Relaxed structures: AlAs0.8125P0.1875/AlP on GaAs(001)

Each layer is strained to the substrate's lattice, and an alloy is one quasirandom cell.

A superlattice of the two layers (Al48As20P28), relaxed in r2SCAN:
96
Lattice="7.9917 0 0 0 7.9917 0 0 0 32.6014" pbc="T T T"
Al 3.996 -0.001 0.663
Al 0 4.006 0.677
Al 3.996 3.996 0.663
Al 0 7.981 0.677
As 2.003 4.006 2.086
As 5.988 4.006 2.086
As 2.003 7.982 2.086
As 5.988 7.982 2.086
Al 1.996 1.998 3.482
Al 5.996 1.998 3.482
Al 2.037 5.994 3.521
Al 5.955 5.994 3.521
As 0 1.998 4.906
As 3.996 1.998 4.887
As 0 5.994 4.904
P 3.996 5.994 4.886
Al 0 3.998 6.323
Al 3.996 4.038 6.256
Al 3.996 7.95 6.256
Al 0 7.989 6.323
As 2.023 4.002 7.706
As 5.969 4.002 7.706
As 2.023 7.985 7.706
As 5.969 7.985 7.706
Al 2.05 1.998 9.118
Al 5.941 1.998 9.118
Al 2.045 5.994 9.127
Al 5.947 5.994 9.127
As 0 1.998 10.489
P 3.996 1.998 10.492
As 0 5.994 10.488
P 3.996 5.994 10.493
Al 3.996 0 11.819
Al 3.996 3.996 11.819
Al 0 4.003 11.902
Al 0 7.985 11.902
As 2.024 4.005 13.276
As 5.968 4.005 13.276
As 2.024 7.983 13.276
As 5.968 7.983 13.276
Al 2.011 1.998 14.674
Al 5.981 1.998 14.674
Al 2.054 5.994 14.712
Al 5.938 5.994 14.712
As 0 1.998 16.074
As 3.996 1.998 16.098
As 0 5.994 16.068
P 3.996 5.994 16.096
Al 0 4 17.486
Al 3.996 4.037 17.466
Al 0 7.987 17.486
Al 3.996 7.951 17.466
P 2.004 4.005 18.794
P 5.988 4.005 18.794
P 2.004 7.983 18.794
P 5.988 7.983 18.794
Al 2.006 1.998 20.102
Al 5.986 1.998 20.102
Al 1.997 5.994 20.119
Al 5.995 5.994 20.119
P 0 1.998 21.413
P 3.996 1.998 21.427
P 0 5.994 21.432
P 3.996 5.994 21.431
Al 0 0.004 22.739
Al 3.996 0.001 22.743
Al 0 3.992 22.739
Al 3.996 3.995 22.743
P 1.997 0.001 24.057
P 5.995 0.001 24.057
P 1.997 3.994 24.057
P 5.995 3.994 24.057
Al 1.998 1.998 25.373
Al 5.994 1.998 25.373
Al 1.998 5.994 25.371
Al 5.994 5.994 25.371
P 0 1.998 26.687
P 3.996 1.998 26.688
P 0 5.994 26.687
P 3.996 5.994 26.689
Al 0 0 28.002
Al 3.996 0.001 28.005
Al 0 3.996 28.002
Al 3.996 3.995 28.005
P 1.996 0.002 29.32
P 5.995 0.002 29.32
P 1.996 3.994 29.32
P 5.995 3.994 29.32
Al 1.993 1.998 30.639
Al 5.999 1.998 30.639
Al 1.996 5.994 30.631
Al 5.996 5.994 30.631
P 3.996 1.998 31.949
P 0 5.994 31.948
P 3.996 5.994 31.946
P 0 1.998 31.967
